Relaxed point defects in Sr15Ti16N32 (P4mm)

Each is one defect in a periodic cell, named by the atoms that it adds and removes. Nearby atoms may have rearranged, and its site needn't be the most stable one. Unless it was free, the lattice is the bulk crystal's, which may come from another functional.

One interstitial H atom (HN32Sr15Ti16), relaxed in PBEsol with the lattice free:
64
Lattice="0 0 7.6295 10.9042 0 0 0 10.9042 0" pbc="T T T"
H 0.003 10.896 0.389
Sr 0.003 2.725 1.235
Sr 5.455 2.715 1.24
Sr 2.726 5.444 1.24
Sr 8.184 5.444 1.24
Sr 0.003 8.162 1.235
Sr 5.455 8.173 1.24
Sr 2.736 10.896 1.235
Sr 8.173 10.896 1.235
N 5.455 5.444 1.34
N 2.717 2.707 1.351
N 8.192 2.707 1.351
N 0.003 5.444 1.365
N 2.717 8.181 1.351
N 8.192 8.181 1.351
N 0.003 10.896 1.423
N 5.455 10.896 1.365
Ti 2.724 2.713 3.177
Ti 8.185 2.713 3.177
Ti 0.003 5.444 3.185
Ti 5.455 5.444 3.162
Ti 2.724 8.175 3.177
Ti 8.185 8.175 3.177
Ti 5.455 10.896 3.185
Ti 0.003 10.896 3.291
N 4.089 1.356 3.83
N 6.82 1.356 3.83
N 1.367 4.079 3.83
N 4.092 4.082 3.809
N 6.817 4.082 3.809
N 9.542 4.079 3.83
N 1.367 6.809 3.83
N 4.092 6.806 3.809
N 6.817 6.806 3.809
N 9.542 6.809 3.83
N 4.089 9.532 3.83
N 6.82 9.532 3.83
N 1.37 1.359 3.853
N 9.54 1.359 3.853
N 1.37 9.529 3.853
N 9.54 9.529 3.853
Ti 0.003 2.714 4.528
Ti 5.455 2.719 4.481
Ti 2.73 5.444 4.481
Ti 8.179 5.444 4.481
Ti 0.003 8.173 4.528
Ti 5.455 8.168 4.481
Ti 2.725 10.896 4.528
Ti 8.184 10.896 4.528
N 5.455 2.735 6.3
N 0.003 2.878 6.324
N 2.746 5.444 6.3
N 8.163 5.444 6.3
N 0.003 8.01 6.324
N 5.455 8.152 6.3
N 2.888 10.896 6.324
N 8.021 10.896 6.324
Sr 2.685 2.675 6.412
Sr 8.224 2.675 6.412
Sr 0.003 5.444 6.41
Sr 5.455 5.444 6.403
Sr 2.685 8.213 6.412
Sr 8.224 8.213 6.412
Sr 5.455 10.896 6.41
